Relaxed structures: Fm-3m VN(100) on Pm-3m NiAl(110)

4 cells of VN(100) on 3 of NiAl(110), with [001] along [1-10]; the film is strained by +4.5% and −1.4% in the plane and −0.5% along its normal. The learned potential PET-MAD placed the film on the substrate, for up to three pairs of terminations. DFT then relaxed up to 6 Å on each side of the interface, with the rest of the substrate held and the rest of the film rigid, and the same atoms of each slab alone.

The strained slab of Fm-3m VN(100) alone (24 N and 24 V atoms), relaxed in r2SCAN+rVV10:
48
Lattice="0 4.0408 0 -8.5717 0 0 0 0 24" pbc="T T F"
N -6.365 0.016 6.848
N -8.55 2.037 6.816
N -4.27 2.037 6.812
N -2.086 0.016 6.853
V -8.396 0.017 7.078
V -4.122 0.017 7.079
V -6.532 2.037 7.087
V -2.258 2.037 7.087
V -6.547 0.014 8.909
V -2.259 0.015 8.912
V -8.362 2.038 8.891
V -4.074 2.038 8.89
N -4.322 0.017 8.966
N -0.037 0.017 8.967
N -6.29 2.035 9.003
N -2.003 2.036 9.005
V -8.54 0.016 11.028
N -6.378 0.016 10.982
V -4.254 0.016 11.025
N -2.092 0.017 10.983
N -8.425 2.036 10.966
N -4.14 2.037 10.966
V -6.153 2.037 11.099
V -1.866 2.037 11.099
V -6.54 0.017 13.008
N -4.397 0.017 13.008
V -2.254 0.017 13.008
N -0.111 0.017 13.008
N -6.54 2.038 13.008
V -4.397 2.038 13.008
N -2.254 2.038 13.008
V -0.111 2.038 13.008
N -6.372 0.009 15.026
N -2.086 0.009 15.026
N -8.515 2.03 15.026
N -4.229 2.03 15.026
V -8.465 0.011 15.104
V -4.179 0.011 15.104
V -6.322 2.031 15.104
V -2.037 2.031 15.104
V -6.611 0.017 16.911
V -2.325 0.017 16.911
V -4.468 2.037 16.911
V -0.182 2.037 16.911
N -4.397 0.015 17.145
N -0.111 0.015 17.145
N -6.54 2.035 17.145
N -2.254 2.035 17.145
